Relaxed point defects in NaWN2 (P63/mmc)

Each is one defect in a periodic cell, named by the atoms that it adds and removes. Nearby atoms may have rearranged, and its site needn't be the most stable one. Unless it was free, the lattice is the bulk crystal's, which may come from another functional.

One N vacancy (N47Na24W24, net moment 3.6 μB), relaxed in r2SCAN:
95
Lattice="0 10.1825 0 8.8183 -5.0913 0 0 0 -11.7537" pbc="T T T"
N 5.916 -3.401 -10.036
N 4.445 -0.869 -10.037
N 7.373 -0.877 -10.036
N 1.457 -0.813 -10.036
N 2.903 1.691 -10.036
N 5.879 1.697 -10.029
N 1.446 4.214 -10.036
N 4.373 4.222 -10.037
N 7.361 4.278 -10.036
N 0 6.83 -10.037
N 2.939 6.788 -10.029
W 5.857 -1.685 -8.806
W 1.672 0.732 -8.805
W 4.468 0.822 -8.807
W 7.342 0.913 -8.807
N 0 1.697 -8.806
W 2.961 3.407 -8.806
W 5.826 3.357 -8.807
W 0 3.628 -8.805
W 7.146 5.823 -8.805
W 4.35 5.913 -8.807
W 1.476 6.004 -8.807
W 2.992 8.448 -8.807
W 0 8.461 -8.806
N 5.916 -3.4 -7.576
N 4.444 -0.869 -7.576
N 7.372 -0.877 -7.576
N 1.457 -0.814 -7.576
N 2.903 1.691 -7.576
N 5.879 1.697 -7.584
N 1.446 4.214 -7.576
N 4.374 4.222 -7.576
N 7.362 4.278 -7.576
N 0 6.829 -7.576
N 2.939 6.788 -7.584
Na 5.877 0.011 -5.858
Na 4.419 2.542 -5.858
Na 7.34 2.539 -5.858
Na 2.941 5.102 -5.858
Na 1.478 7.63 -5.858
Na 4.399 7.633 -5.858
Na 7.28 -2.506 -5.784
Na 2.967 -0.016 -5.845
Na 1.538 2.585 -5.784
Na 0 5.123 -5.845
Na 5.852 5.076 -5.845
Na 0 10.103 -5.784
N 7.354 -4.24 -4.149
N 5.862 -1.688 -4.134
N 7.341 0.844 -4.143
N 1.465 0.851 -4.149
N 4.409 0.858 -4.143
N 0 3.388 -4.149
N 2.956 3.404 -4.134
N 5.887 3.39 -4.143
N 1.478 5.935 -4.143
N 4.409 5.949 -4.143
N 0 8.466 -4.134
N 2.931 8.481 -4.143
W 1.478 -0.843 -2.929
W 4.402 -0.844 -2.93
W 7.357 -0.844 -2.929
W 0 1.697 -2.929
W 2.939 1.687 -2.929
W 5.879 1.697 -2.93
W 1.461 4.247 -2.929
W 4.417 4.247 -2.93
W 7.34 4.248 -2.929
W 0 6.78 -2.93
W 2.939 6.788 -2.93
W 5.879 6.779 -2.929
N 7.354 -4.24 -1.709
N 5.863 -1.688 -1.725
N 7.341 0.844 -1.717
N 1.465 0.851 -1.709
N 4.409 0.858 -1.717
N 0 3.388 -1.709
N 2.956 3.404 -1.725
N 5.887 3.39 -1.717
N 1.478 5.935 -1.717
N 4.409 5.949 -1.717
N 0 8.467 -1.725
N 2.931 8.481 -1.717
Na 7.281 -2.506 -0.074
Na 1.538 2.585 -0.074
Na 0 10.104 -0.074
Na 2.967 -0.016 -0.013
Na 5.878 0.011 -0.001
Na 4.419 2.541 -0.001
Na 7.34 2.539 -0.001
Na 0 5.123 -0.013
Na 2.94 5.102 -0.001
Na 5.851 5.075 -0.013
Na 1.478 7.631 -0.001
Na 4.4 7.632 -0.001
